Relaxed surfaces of Ti4VGe3 (P-31m)

Miller indices refer to the conventional cell with roughly a = 7.5 Å, c = 5.2 Å. A slab's termination, or an adsorbate's site, needn't be the most stable one. Unless it was free, the lattice is the bulk crystal's, which may come from another functional.

A (0001) slab (12 Ge, 16 Ti and 4 V atoms, net moment 11.3 μB), relaxed in r2SCAN:
32
Lattice="7.4895 0 0 -3.7447 6.4861 0 0 0 24.9317" pbc="T T F"
Ti 3.745 2.162 7.477
Ge -1.436 2.603 8.53
Ge 2.208 3.941 8.53
Ge -0.772 6.428 8.53
Ti 5.646 0.048 8.789
Ti 0.963 1.572 8.789
Ti 4.625 4.866 8.789
V 0 4.324 9.826
V 3.745 2.162 9.903
Ti 1.873 0.002 11.164
Ge 4.547 0.004 11.179
Ti 6.551 1.621 11.164
Ge 1.475 2.547 11.179
Ge 5.213 3.936 11.179
Ti 2.81 4.863 11.164
Ti 0 4.324 12.448
Ti 3.745 2.162 12.484
Ti 0.935 1.623 13.768
Ge -1.468 2.55 13.753
Ge 2.27 3.939 13.753
Ti -2.806 4.865 13.768
Ge -0.802 6.482 13.753
Ti 1.872 6.484 13.768
V 0 4.324 15.028
V 3.745 2.162 15.106
Ti -0.88 1.62 16.142
Ti 2.782 4.914 16.142
Ti -1.902 6.438 16.142
Ge 4.517 0.058 16.402
Ge 1.537 2.545 16.402
Ge 5.18 3.883 16.402
Ti 0 4.324 17.455

A (0001) slab (12 Ge, 16 Ti and 4 V atoms, net moment 0.6 μB), relaxed in r2SCAN with the first 16 atoms held:
32
Lattice="7.4895 0 0 -3.7447 6.4861 0 0 0 23.65" pbc="T T F"
Ti 1.871 0 9.902
Ge 4.556 0 9.869
Ti -0.935 1.62 9.902
Ge 1.467 2.54 9.869
Ge -2.278 3.946 9.869
Ti 2.809 4.866 9.902
Ti 3.745 2.162 11.184
Ti 0 4.324 11.184
Ge 2.933 0 12.5
Ti 5.619 0 12.466
Ti 0.935 1.62 12.466
Ge -1.467 2.54 12.5
Ge 2.278 3.946 12.5
Ti -2.809 4.866 12.466
V 3.745 2.162 13.742
V 0 4.324 13.742
Ge 2.957 0 7.308
Ge -1.479 2.561 7.308
Ge 2.266 3.925 7.308
Ti 5.708 0 7.505
Ti 0.891 1.543 7.505
Ti -2.854 4.943 7.505
V 3.745 2.162 8.497
V 0 4.324 8.497
Ti 1.894 0 14.906
Ti -0.947 1.64 14.906
Ti 2.798 4.846 14.906
Ge 4.554 0 15.098
Ge 1.468 2.542 15.098
Ge -2.277 3.944 15.098
Ti 3.745 2.162 16.239
Ti 0 4.324 16.239

A (10-10) slab (12 Ge, 16 Ti and 4 V atoms, net moment 7.2 μB), relaxed in r2SCAN:
32
Lattice="5.1159 0 0 0 7.4895 0 0 0 26.2663" pbc="T T F"
Ge 1.258 2.221 7.284
Ge 3.858 5.269 7.284
Ti 2.558 0 7.727
V 0 0 7.804
Ti 3.845 2.791 8.124
Ti 1.27 4.699 8.124
Ge 3.849 0.858 9.87
Ti 1.268 1.902 9.908
Ti 3.848 5.588 9.908
Ge 1.267 6.631 9.87
Ti 3.83 2.821 11.52
Ti 1.286 4.669 11.52
V 0 0 12.016
Ti 2.558 0 12.037
Ge 1.235 2.28 12.439
Ge 3.881 5.21 12.439
Ge 3.881 1.465 13.827
Ge 1.235 6.024 13.827
Ti 2.558 3.745 14.229
V 0 3.745 14.251
Ti 1.286 0.924 14.746
Ti 3.83 6.565 14.746
Ti 3.848 1.843 16.359
Ge 1.267 2.887 16.396
Ge 3.849 4.603 16.396
Ti 1.268 5.646 16.359
Ti 1.27 0.954 18.142
Ti 3.845 6.535 18.142
V 0 3.745 18.462
Ti 2.558 3.745 18.54
Ge 3.858 1.524 18.983
Ge 1.258 5.966 18.983

A (11-22) slab (30 Ge, 40 Ti and 10 V atoms, net moment 17.2 μB), relaxed in r2SCAN:
80
Lattice="9.07 0 0 0 12.9722 0 0 0 24.285" pbc="T T F"
Ge 7.469 0 7.368
Ti 2.931 1.574 7.617
Ge 6.859 3.928 7.626
Ge 6.859 9.044 7.626
Ti 2.931 11.398 7.617
V 8.75 2.207 7.879
Ge 1.679 3.927 7.928
Ti 4.32 4.289 7.944
Ti 4.32 8.684 7.944
Ge 1.679 9.045 7.928
V 8.75 10.765 7.879
Ti 6.635 6.486 8.094
Ge 1.024 0 8.287
Ti 5.816 1.615 8.494
Ti 1.852 6.486 8.477
Ti 5.816 11.358 8.494
Ti 8.761 4.838 9.434
Ge 4.372 6.486 9.401
Ti 8.761 8.134 9.434
Ge 3.877 2.547 9.882
Ge 3.877 10.425 9.882
Ti 3.52 0 10.034
Ti 8 0 10.047
Ti 1.238 2.136 9.96
V 5.741 4.342 10.03
V 5.741 8.63 10.03
Ti 1.238 10.836 9.96
Ge 7.667 2.546 10.234
Ge 7.667 10.426 10.234
Ti 2.742 4.84 10.575
Ti 2.742 8.132 10.575
Ge 7.153 6.486 10.652
Ge 1.309 0 11.54
Ti 5.728 1.602 11.638
Ti 5.728 11.37 11.638
Ge 0.748 3.927 11.9
Ge 0.748 9.046 11.9
V 2.679 2.153 12.142
Ti 7.214 4.316 12.142
Ti 0.471 6.486 12.107
Ti 7.214 8.656 12.142
V 2.679 10.82 12.142
Ti 4.887 6.486 12.178
Ge 4.61 3.927 12.385
Ge 4.61 9.046 12.385
Ti 8.7 1.602 12.647
Ti 8.7 11.37 12.647
Ge 4.049 0 12.745
Ge 7.275 6.486 13.633
Ti 2.616 4.84 13.71
Ti 2.616 8.132 13.71
Ge 6.761 2.546 14.051
Ge 6.761 10.426 14.051
Ti 6.428 0 14.238
Ti 1.837 0 14.251
Ti 4.119 2.136 14.325
V 8.686 4.342 14.255
V 8.686 8.63 14.255
Ti 4.119 10.836 14.325
Ge 1.481 2.547 14.403
Ge 1.481 10.425 14.403
Ti 5.667 4.838 14.851
Ge 0.986 6.486 14.884
Ti 5.667 8.134 14.851
Ti 8.612 1.615 15.791
Ti 3.505 6.486 15.808
Ti 8.612 11.358 15.791
Ge 4.334 0 15.998
Ti 7.793 6.486 16.191
Ti 1.038 4.289 16.341
Ti 1.038 8.684 16.341
V 5.677 2.207 16.406
Ge 3.679 3.927 16.357
Ge 3.679 9.045 16.357
V 5.677 10.765 16.406
Ti 2.426 1.574 16.668
Ge 7.569 3.928 16.659
Ge 7.569 9.044 16.659
Ti 2.426 11.398 16.668
Ge 6.958 0 16.917

A (2-1-12) slab (30 Ge, 40 Ti and 10 V atoms, net moment 2.8 μB), relaxed in r2SCAN:
80
Lattice="9.07 0 0 0 12.9722 0 0 0 24.4056" pbc="T T F"
Ge 6.004 0 7.433
Ti 1.563 1.523 7.67
Ge 5.407 3.945 7.658
Ge 5.407 9.027 7.658
Ti 1.563 11.449 7.67
Ti 7.331 2.202 7.905
Ti 7.331 10.77 7.905
Ge 0.272 3.876 8.036
V 2.848 4.229 8.015
V 2.848 8.744 8.015
Ge 0.272 9.096 8.036
Ti 5.194 6.486 8.18
Ti 0.423 6.486 8.446
Ge 8.73 0 8.511
Ti 4.366 1.619 8.543
Ti 4.366 11.353 8.543
Ge 2.881 6.486 9.364
Ti 7.339 4.842 9.504
Ti 7.339 8.13 9.504
Ge 2.392 2.535 9.914
Ge 2.392 10.437 9.914
V 8.842 2.143 10.032
V 8.842 10.829 10.032
Ti 2.067 0 10.074
Ti 6.574 0 10.12
Ti 4.318 4.351 10.12
Ti 4.318 8.621 10.12
Ge 6.271 2.541 10.326
Ge 6.271 10.431 10.326
Ti 1.258 4.834 10.574
Ti 1.258 8.138 10.574
Ge 5.774 6.486 10.779
Ge 8.893 0 11.537
Ti 4.303 1.605 11.706
Ti 4.303 11.367 11.706
Ge 8.339 3.927 11.905
Ge 8.339 9.045 11.905
Ti 1.236 2.153 12.203
V 5.771 4.302 12.203
Ti 3.443 6.486 12.227
Ti 8.099 6.486 12.179
V 5.771 8.67 12.203
Ti 1.236 10.819 12.203
Ge 3.203 3.927 12.501
Ge 3.203 9.045 12.501
Ti 7.239 1.605 12.699
Ti 7.239 11.367 12.699
Ge 2.649 0 12.869
Ge 5.768 6.486 13.626
Ti 1.214 4.834 13.831
Ti 1.214 8.138 13.831
Ge 5.271 2.541 14.08
Ge 5.271 10.431 14.08
Ti 0.406 0 14.332
Ti 4.968 0 14.286
Ti 7.224 4.351 14.286
Ti 7.224 8.621 14.286
V 2.7 2.143 14.374
V 2.7 10.829 14.374
Ge 0.08 2.535 14.492
Ge 0.08 10.437 14.492
Ti 4.203 4.842 14.902
Ti 4.203 8.13 14.902
Ge 8.661 6.486 15.042
Ge 2.812 0 15.894
Ti 7.177 1.619 15.863
Ti 7.177 11.353 15.863
Ti 2.05 6.486 15.959
Ti 6.348 6.486 16.226
Ge 2.2 3.876 16.37
V 8.694 4.229 16.391
V 8.694 8.744 16.391
Ge 2.2 9.096 16.37
Ti 4.212 2.202 16.501
Ti 4.212 10.77 16.501
Ti 0.909 1.523 16.735
Ge 6.135 3.945 16.748
Ge 6.135 9.027 16.748
Ti 0.909 11.449 16.735
Ge 5.539 0 16.972

A (10-12) slab (30 Ge, 40 Ti and 10 V atoms, net moment 8.3 μB), relaxed in r2SCAN:
80
Lattice="7.4895 0 0 0 13.9445 0 0 0 26.15" pbc="T T F"
Ge 5.996 3.75 7.409
Ge 5.164 10.655 7.363
V 0.046 5.76 7.92
Ti 3.745 12.781 7.927
Ge 2.924 1.326 8.131
Ti 0.725 2.709 8.122
Ge 0.809 8.289 8.114
Ti 3.011 9.627 8.21
Ti 5.531 1.461 8.474
Ti 5.691 8.418 8.464
V 3.731 3.757 8.648
Ti 7.469 10.79 8.612
Ge 5.167 5.958 9.011
Ti 2.784 6.89 9.081
Ti 0.958 13.875 9.074
Ge 6.045 12.983 9.189
Ge 1.495 4.665 9.691
Ge 2.251 11.671 9.734
Ti 6.543 3.857 10.135
Ti 4.704 10.847 10.133
Ti 7.453 6.818 10.288
V 3.756 13.788 10.255
Ti 1.899 2.298 10.682
Ge 4.549 2.336 10.726
Ti 1.845 9.29 10.71
Ge 6.69 9.343 10.743
Ti 3.764 4.847 11.075
V 0.003 11.796 11.05
Ti 6.592 0.859 11.27
Ti 4.654 7.84 11.253
Ge 1.492 13.9 11.647
Ge 2.265 6.963 11.707
Ge 5.227 12.623 12.086
Ge 6.012 5.684 12.186
Ti 0.928 4.772 12.462
Ti 2.824 11.734 12.458
Ti 3.76 0.794 12.692
V 7.482 7.781 12.678
Ge 0.803 10.248 13.045
Ge 2.942 3.293 13.105
Ti 5.625 3.288 13.083
Ti 5.61 10.253 13.067
V 3.752 5.76 13.472
Ti 7.475 12.748 13.458
Ti 0.921 1.807 13.692
Ti 2.817 8.77 13.688
Ge 5.222 7.857 13.964
Ge 6.007 0.918 14.064
Ge 1.48 6.578 14.443
Ge 2.253 13.586 14.503
Ti 6.58 5.701 14.897
Ti 4.642 12.683 14.88
V 3.742 1.746 15.1
Ti 7.47 8.694 15.075
Ge 4.544 4.198 15.407
Ti 1.9 4.251 15.44
Ge 6.685 11.206 15.424
Ti 1.846 11.243 15.468
Ti 3.781 6.723 15.862
V 7.478 13.698 15.895
Ti 6.53 2.695 16.017
Ti 4.691 9.684 16.015
Ge 1.494 1.87 16.416
Ge 2.25 8.877 16.459
Ge 5.19 0.558 16.961
Ti 0.961 6.651 17.069
Ge 6.068 7.583 17.139
Ti 2.787 13.61 17.076
Ti 3.765 2.751 17.538
V 0.014 9.784 17.502
Ti 5.543 5.123 17.686
Ti 5.703 12.081 17.676
Ti 0.734 3.914 17.94
Ge 2.935 5.252 18.036
Ti 3.02 10.832 18.028
Ge 0.82 12.215 18.019
Ti 0 0.76 18.223
V 3.698 7.781 18.23
Ge 5.238 9.791 18.741
Ge 6.07 2.886 18.787
